Relaxed structures: Cmce Ga(111) on P-1 In4Sn3O12(100)

3 cells of Ga(111) on 1 of In4Sn3O12(100), with [11-2] along [010]; the film is strained by +0.6% and −1.3% in the plane and +0.4% along its normal. The learned potential PET-MAD placed the film on the substrate, for up to three pairs of terminations. DFT then relaxed up to 6 Å on each side of the interface, with the rest of the substrate held and the rest of the film rigid, and the same atoms of each slab alone.

The interface (48 Ga, 32 In, 96 O and 24 Sn atoms), relaxed in r2SCAN+rVV10:
200
Lattice="6.2656 0 0 -2.0471 12.3231 0 0 0 48" pbc="T T F"
O 0.95 8.274 6.823
O 2.179 2.003 6.911
O 3.667 9.642 6.915
O 4.714 3.438 6.988
In 0.421 2.892 7.223
Sn -0.736 9.045 7.317
O 0.594 5.059 7.519
O -0.462 11.16 7.469
In 4.784 5.359 7.85
In 3.726 11.538 7.833
O 4.369 7.373 8.076
O 5.338 1.2 8.212
Sn 3.494 2.382 8.347
In 2.377 8.504 8.333
O 3.144 4.427 8.858
O 2.174 10.652 8.948
O 0.87 2.993 9.334
O -0.282 9.268 9.292
Sn 1.271 5.021 9.436
Sn 0.283 11.239 9.391
O 2.751 0.882 9.604
O 1.622 7.01 9.714
O -0.712 5.517 9.95
O -1.672 11.815 9.911
Sn -0.089 1.503 10.272
O 4.462 2.654 10.329
In -1.08 7.62 10.28
O 3.342 8.738 10.451
In 3.116 10.683 11.191
In 4.155 4.54 11.277
O 2.018 4.926 11.322
O 0.929 11.012 11.334
In 3.163 1.238 11.717
Sn 2.181 7.419 11.73
O 5.121 0.469 11.805
O 1.104 1.909 11.87
O 4.074 6.649 11.927
O 0.196 8.101 11.889
O -1.617 10.739 12.816
O 3.394 3.127 12.909
O -0.628 4.589 12.938
O 2.262 9.258 12.887
In 1.324 3.816 13
Sn 0.256 9.95 12.983
O 2.503 0.221 13.455
In 0.347 0.496 13.477
O 1.537 6.44 13.455
In -0.67 6.657 13.577
O -0.948 8.615 14.232
O -0.005 2.4 14.344
Sn 4.527 3.603 14.517
In 3.452 9.773 14.537
O 4.108 5.628 14.809
O 3.185 11.924 14.866
O 0.844 10.403 14.952
O 1.842 4.174 15.088
Sn 3.285 0.08 15.327
Sn 2.216 6.195 15.392
O 3.658 2.101 15.631
O 2.609 8.195 15.767
O 1.392 0.647 15.91
O 0.269 6.674 15.853
Sn 0.973 2.671 16.201
In 0.001 8.825 16.181
O 5.505 3.875 16.374
O 4.402 9.983 16.487
In 4.124 11.941 17.142
In 5.154 5.779 17.241
O 2.998 6.054 17.264
O 1.916 12.158 17.264
In 4.176 2.459 17.719
Sn 3.197 8.648 17.735
O -0.137 1.685 17.78
O 2.106 3.148 17.81
O 1.191 9.34 17.832
O -1.195 7.859 17.902
O -0.621 11.949 18.792
O 4.391 4.337 18.884
O 0.369 5.799 18.914
O 3.259 10.468 18.862
In 2.321 5.026 18.975
Sn 1.253 11.16 18.959
O 3.499 1.431 19.43
O 2.534 7.65 19.43
In 1.343 1.706 19.453
In 0.326 7.867 19.552
O 0.048 9.825 20.207
O 0.992 3.609 20.32
Sn -0.741 4.813 20.493
In -1.817 10.983 20.513
O -0.037 0.81 20.841
O 5.105 6.837 20.784
O 1.841 11.613 20.927
O 2.839 5.383 21.063
Sn 4.282 1.29 21.302
Sn 3.212 7.404 21.367
O 4.655 3.311 21.606
O 3.606 9.404 21.742
O 1.265 7.884 21.828
O 2.389 1.857 21.885
Sn 1.97 3.881 22.177
In 0.998 10.035 22.157
O 0.237 5.085 22.35
O -0.867 11.192 22.462
In 0.902 0.827 23.117
O 4.96 1.044 23.239
In -0.115 6.988 23.217
O 3.995 7.264 23.239
In 5.173 3.668 23.694
Sn 4.194 9.857 23.711
O 0.859 2.895 23.756
O 3.103 4.358 23.785
O 2.188 10.55 23.807
O -0.198 9.069 23.878
O 2.426 0.844 24.783
O 4.258 11.678 24.83
Sn 4.31 0.055 24.92
O -0.891 5.552 24.869
In 3.309 6.254 24.939
O 1.343 7.023 24.935
O 4.504 2.629 25.41
In 2.342 2.92 25.4
O 3.55 8.852 25.419
In 1.328 9.09 25.509
O 1.064 11.05 26.167
O 1.975 4.816 26.295
Sn 0.241 6.009 26.469
In -0.802 12.185 26.452
O 0.951 2.032 26.835
O 4.949 0.48 26.913
O -0.171 8.046 26.891
O 3.827 6.595 27.046
Sn 5.261 2.502 27.285
Sn 4.165 8.613 27.392
O -0.615 4.527 27.604
O 2.226 9.09 27.74
O -1.495 10.564 27.706
O 3.368 3.039 27.825
Sn 2.979 5.071 28.109
In 2.007 11.25 28.086
O 2.257 0.149 28.413
O 1.237 6.299 28.359
In 1.806 2.094 28.951
In 0.729 8.223 29.008
O -0.36 2.213 29.243
O 4.83 8.311 29.363
O 1.778 4.073 29.664
In -0.129 5.043 29.699
Sn -1.075 11.243 29.651
O 4.029 5.236 29.785
O 0.697 10.17 29.798
O 3.136 11.075 29.785
Ga 5.347 2.079 31.059
Ga 3.012 4.405 31.196
Ga 4.353 8.304 31.223
Ga 2.055 10.401 31.197
Ga 1.037 0.391 31.916
Ga -0.056 6.511 31.94
Ga 2.909 2.002 32.031
Ga 1.852 8.069 32.134
Ga 4.643 0.062 32.494
Ga 0.19 3.838 32.521
Ga 3.589 6.243 32.745
Ga -1.051 10.228 32.662
Ga 0.943 9.694 34.139
Ga -0.481 5.668 34.335
Ga 4.072 1.709 34.411
Ga 1.706 3.47 34.531
Ga 4.116 11.908 34.591
Ga 2.784 7.901 34.709
Ga 3.256 5.255 35.2
Ga 4.686 9.379 35.157
Ga 1.744 1.015 35.276
Ga 5.305 3.454 35.596
Ga 1.677 11.57 35.612
Ga 0.303 7.55 35.695
Ga 1.017 2.796 37.183
Ga 2.424 6.903 37.183
Ga 3.83 11.011 37.183
Ga 2.974 0.952 37.612
Ga 4.38 5.06 37.612
Ga -0.48 9.167 37.612
Ga 4.861 2.407 38.272
Ga 0.001 6.515 38.272
Ga 1.408 10.623 38.272
Ga 0.455 0.578 38.525
Ga 1.862 4.686 38.525
Ga 3.268 8.793 38.525
Ga 2.602 0.022 40.046
Ga 4.008 4.129 40.046
Ga -0.851 8.237 40.046
Ga -0.196 1.942 40.864
Ga 1.21 6.05 40.864
Ga 2.616 10.157 40.864
Ga 1.613 3.585 41
Ga 3.019 7.693 41
Ga -1.84 11.801 41
Ga 3.614 1.912 41.205
Ga 5.02 6.02 41.205
Ga 0.161 10.127 41.205

The slab of P-1 In4Sn3O12(100) alone (32 In, 96 O and 24 Sn atoms), relaxed in r2SCAN+rVV10:
152
Lattice="6.2656 0 0 -2.0471 12.3231 0 0 0 38.4" pbc="T T F"
O 0.95 8.274 7.677
O 2.179 2.003 7.765
O 4.714 3.438 7.842
O 3.667 9.642 7.769
In 0.421 2.892 8.077
Sn -0.736 9.045 8.171
O -0.462 11.16 8.323
O 0.594 5.059 8.373
In 4.784 5.359 8.704
In 3.726 11.538 8.687
O 4.369 7.373 8.93
O 5.338 1.2 9.066
Sn 3.494 2.382 9.201
In 2.377 8.504 9.187
O 3.144 4.427 9.712
O 2.174 10.652 9.803
O -0.282 9.268 10.146
O 0.87 2.993 10.188
Sn 0.283 11.239 10.245
Sn 1.271 5.021 10.29
O 2.751 0.882 10.458
O 1.622 7.01 10.569
O -0.712 5.517 10.804
O -1.672 11.815 10.765
Sn -0.089 1.503 11.126
In -1.08 7.62 11.134
O 4.462 2.654 11.183
O 3.342 8.738 11.305
In 3.116 10.683 12.045
In 4.155 4.54 12.131
O 2.018 4.926 12.176
O 0.929 11.012 12.188
In 3.163 1.238 12.571
Sn 2.181 7.419 12.584
O 5.121 0.469 12.659
O 1.104 1.909 12.724
O 0.196 8.101 12.743
O 4.074 6.649 12.781
O 2.262 9.258 13.741
O -1.617 10.739 13.67
O 3.394 3.127 13.763
O -0.628 4.589 13.793
Sn 0.256 9.95 13.837
In 1.324 3.816 13.854
O 2.503 0.221 14.309
In 0.347 0.496 14.331
O 1.537 6.44 14.309
In -0.67 6.657 14.431
O -0.948 8.615 15.086
O -0.005 2.4 15.198
Sn 4.527 3.603 15.371
In 3.452 9.773 15.391
O 4.108 5.628 15.663
O 3.185 11.924 15.72
O 0.844 10.403 15.806
O 1.842 4.174 15.942
Sn 3.285 0.08 16.181
Sn 2.216 6.195 16.246
O 3.658 2.101 16.485
O 2.609 8.195 16.621
O 0.269 6.674 16.707
O 1.392 0.647 16.764
In 0.001 8.825 17.035
Sn 0.973 2.671 17.055
O 5.505 3.875 17.228
O 4.402 9.983 17.341
In 4.124 11.941 17.996
In 5.154 5.779 18.095
O 2.998 6.054 18.118
O 1.916 12.158 18.118
O -0.137 1.685 18.634
In 4.176 2.459 18.573
Sn 3.197 8.648 18.59
O 2.106 3.148 18.664
O 1.191 9.34 18.686
O -1.195 7.859 18.756
O -0.621 11.949 19.646
O 4.391 4.337 19.738
O 3.259 10.468 19.716
In 2.321 5.026 19.829
O 0.369 5.799 19.768
Sn 1.253 11.16 19.813
O 3.499 1.431 20.284
In 1.343 1.706 20.307
O 2.534 7.65 20.284
In 0.326 7.867 20.406
O 0.048 9.825 21.061
O 0.992 3.609 21.174
Sn -0.741 4.813 21.347
In -1.817 10.983 21.367
O 5.105 6.837 21.638
O -0.037 0.81 21.695
O 1.841 11.613 21.781
O 2.839 5.383 21.917
Sn 4.282 1.29 22.156
Sn 3.212 7.404 22.221
O 4.655 3.311 22.46
O 3.606 9.404 22.596
O 2.389 1.857 22.739
O 1.265 7.884 22.683
Sn 1.97 3.881 23.031
In 0.998 10.035 23.011
O 0.237 5.085 23.204
O -0.867 11.192 23.316
In 0.902 0.827 23.971
O 4.96 1.044 24.093
In -0.115 6.988 24.071
O 3.995 7.264 24.093
In 5.173 3.668 24.548
O 0.859 2.895 24.61
O 3.103 4.358 24.639
Sn 4.194 9.857 24.565
O -0.198 9.069 24.732
O 2.188 10.55 24.661
O 2.448 0.831 25.595
O -0.87 5.573 25.682
O 1.38 7.018 25.743
O 4.26 11.701 25.661
Sn 4.326 0.06 25.814
In 3.337 6.244 25.828
O 4.488 2.564 26.224
O 3.529 8.801 26.213
In 2.351 2.942 26.265
In 1.338 9.121 26.354
O 1.117 11.065 27.094
O 2.034 4.829 27.214
Sn 0.325 5.984 27.277
In -0.719 12.189 27.26
O 0.952 1.969 27.588
O -0.145 7.993 27.636
O 4.876 0.478 27.822
O 3.753 6.601 27.941
Sn 5.234 2.462 28.106
O -0.619 4.487 28.21
Sn 4.168 8.568 28.155
O -1.529 10.541 28.25
O 2.277 9.148 28.593
O 3.363 3.056 28.686
Sn 3.003 5.095 29.189
In 2.079 11.298 29.197
O 1.161 6.289 29.326
O 2.131 0.113 29.458
In 1.719 2.126 29.684
In 0.721 8.269 29.705
O -0.353 2.428 30.015
O -1.353 8.654 30.072
Sn -1.069 10.762 30.218
In -0.187 4.588 30.318
O 1.789 4.051 30.546
O 4.317 5.472 30.623
O 0.789 10.17 30.623
O 3.509 11.524 30.714

The strained slab of Cmce Ga(111) alone (48 Ga atoms), relaxed in r2SCAN+rVV10:
48
Lattice="6.2656 0 0 -2.0471 12.3231 0 0 0 23.04" pbc="T T F"
Ga 1.189 0.19 6.782
Ga 2.593 4.303 6.763
Ga 4.005 8.404 6.758
Ga 4.559 2.552 6.929
Ga -0.294 6.657 6.941
Ga 4.978 0.071 7.036
Ga 1.117 10.764 6.961
Ga 0.119 4.168 7.052
Ga 1.533 8.273 7.061
Ga 2.129 2.124 7.868
Ga 3.535 6.227 7.869
Ga -1.323 10.328 7.866
Ga 4.315 1.463 9.362
Ga -0.547 5.568 9.369
Ga 0.861 9.672 9.38
Ga 1.326 3.764 9.766
Ga 2.735 7.869 9.768
Ga 4.14 11.979 9.759
Ga 1.821 1.13 10.297
Ga 3.226 5.237 10.299
Ga 4.633 9.347 10.298
Ga 5.115 3.352 10.749
Ga 1.666 11.575 10.747
Ga 0.256 7.459 10.752
Ga 1.047 2.761 12.282
Ga 2.453 6.869 12.282
Ga 3.86 10.977 12.282
Ga 3.003 0.918 12.711
Ga 4.41 5.026 12.711
Ga -0.45 9.133 12.711
Ga 4.891 2.373 13.371
Ga 0.031 6.481 13.371
Ga 1.437 10.589 13.371
Ga 0.485 0.544 13.624
Ga 1.891 4.652 13.624
Ga 3.298 8.759 13.624
Ga 4.038 4.095 15.145
Ga -0.822 8.203 15.145
Ga 0.584 12.31 15.145
Ga -0.166 1.908 15.963
Ga 1.24 6.015 15.963
Ga 2.646 10.123 15.963
Ga 1.643 3.551 16.098
Ga 3.049 7.659 16.098
Ga -1.81 11.767 16.098
Ga 3.644 1.878 16.303
Ga 5.05 5.986 16.303
Ga 0.191 10.093 16.303
